Relaxed crystal structures

CoNi2ZnAl2 (P4/mmm), relaxed in r2SCAN:
{"group": "P4/mmm", "cell": {"a": 2.79, "c": 8.893}, "sites": [["Zn", "1a", 0, 0, 0], ["Ni", "2h", 0.5, 0.5, 0.1736], ["Al", "2g", 0, 0, 0.3369], ["Co", "1d", 0.5, 0.5, 0.5]]}

CoNi4Zn2Al3 (P4/mmm), relaxed in r2SCAN:
{"group": "P4/mmm", "cell": {"a": 2.84, "c": 14.378}, "sites": [["Co", "1a", 0, 0, 0], ["Al", "2h", 0.5, 0.5, 0.0975], ["Ni", "2g", 0, 0, 0.1959], ["Zn", "2h", 0.5, 0.5, 0.2989], ["Ni", "2g", 0, 0, 0.4012], ["Al", "1d", 0.5, 0.5, 0.5]]}

CoNi4Zn2Al3 (P4/mmm), no spin, relaxed in r2SCAN:
{"group": "P4/mmm", "cell": {"a": 2.821, "c": 14.544}, "sites": [["Co", "1a", 0, 0, 0], ["Al", "2h", 0.5, 0.5, 0.0983], ["Ni", "2g", 0, 0, 0.1954], ["Zn", "2h", 0.5, 0.5, 0.2988], ["Ni", "2g", 0, 0, 0.4011], ["Al", "1d", 0.5, 0.5, 0.5]]}

CoNi3Zn2Al2 (P4/mmm), relaxed in r2SCAN:
{"group": "P4/mmm", "cell": {"a": 2.782, "c": 11.934}, "sites": [["Co", "1a", 0, 0, 0], ["Al", "2h", 0.5, 0.5, 0.1215], ["Ni", "2g", 0, 0, 0.2431], ["Zn", "2h", 0.5, 0.5, 0.3734], ["Ni", "1b", 0, 0, 0.5]]}

Ni2ZnAl (P4/mmm), relaxed in r2SCAN:
{"group": "P4/mmm", "cell": {"a": 2.844, "c": 11.521}, "sites": [["Ni", "1a", 0, 0, 0], ["Al", "2h", 0.5, 0.5, 0.1255], ["Ni", "2g", 0, 0, 0.2473], ["Zn", "2h", 0.5, 0.5, 0.3753], ["Ni", "1b", 0, 0, 0.5]]}

Ni3Zn2Al (P4/mmm), relaxed in r2SCAN:
{"group": "P4/mmm", "cell": {"a": 2.754, "c": 9.206}, "sites": [["Al", "1a", 0, 0, 0], ["Ni", "2h", 0.5, 0.5, 0.1618], ["Zn", "2g", 0, 0, 0.3329], ["Ni", "1d", 0.5, 0.5, 0.5]]}

Ni5Zn3Al2 (P4/mmm), relaxed in r2SCAN:
{"group": "P4/mmm", "cell": {"a": 2.841, "c": 14.417}, "sites": [["Zn", "1a", 0, 0, 0], ["Ni", "2h", 0.5, 0.5, 0.1024], ["Al", "2g", 0, 0, 0.1999], ["Ni", "2h", 0.5, 0.5, 0.2978], ["Zn", "2g", 0, 0, 0.4002], ["Ni", "1d", 0.5, 0.5, 0.5]]}
